Relaxed structures: Ti2CF2

In Ti2CF2, a fraction x of the C atoms was replaced by Si. Every composition used one cell of 15 atoms with 3 of these sites, and the atoms and the lattice relaxed.

Ti2CF2 (P-3m1), relaxed in r2SCAN+D3(BJ) (VASP):
{"group": "P-3m1", "cell": {"a": 3.04, "c": 6.898}, "sites": [["C", "1a", 0, 0, 0], ["F", "2d", "1/3", "2/3", 0.6574], ["Ti", "2d", "1/3", "2/3", 0.1646]]}

Ti2CF2 (P-3m1), relaxed in rev-vdW-DF2 (VASP):
{"group": "P-3m1", "cell": {"a": 3.043, "c": 7.059}, "sites": [["C", "1a", 0, 0, 0], ["F", "2d", "1/3", "2/3", 0.3368], ["Ti", "2d", "1/3", "2/3", 0.8387]]}

Ti6SiC2F6 (P-31m), relaxed in rev-vdW-DF2 (VASP):
{"group": "P-31m", "cell": {"a": 5.505, "c": 7.053}, "sites": [["C", "2c", "1/3", "2/3", 0], ["F", "6k", 0, 0.3335, 0.6543], ["Si", "1a", 0, 0, 0], ["Ti", "6k", 0, 0.3702, 0.1728]]}

Ti6Si2CF6 (P-31m), unstable to distortion according to a learned potential, relaxed in rev-vdW-DF2 (VASP):
{"group": "P-31m", "cell": {"a": 5.919, "c": 7.071}, "sites": [["C", "1a", 0, 0, 0], ["F", "6k", 0, 0.2903, 0.6504], ["Si", "2c", "1/3", "2/3", 0], ["Ti", "6k", 0, 0.2759, 0.1796]]}

Ti2SiF2 (P-3m1), relaxed in r2SCAN+D3(BJ) (VASP):
{"group": "P-3m1", "cell": {"a": 2.805, "c": 9.194}, "sites": [["F", "2d", "1/3", "2/3", 0.3729], ["Si", "1a", 0, 0, 0], ["Ti", "2d", "1/3", "2/3", 0.7688]]}

Ti2SiF2 (P-3m1), relaxed in rev-vdW-DF2 (VASP):
{"group": "P-3m1", "cell": {"a": 2.825, "c": 9.3}, "sites": [["F", "2d", "1/3", "2/3", 0.6305], ["Si", "1a", 0, 0, 0], ["Ti", "2d", "1/3", "2/3", 0.2292]]}
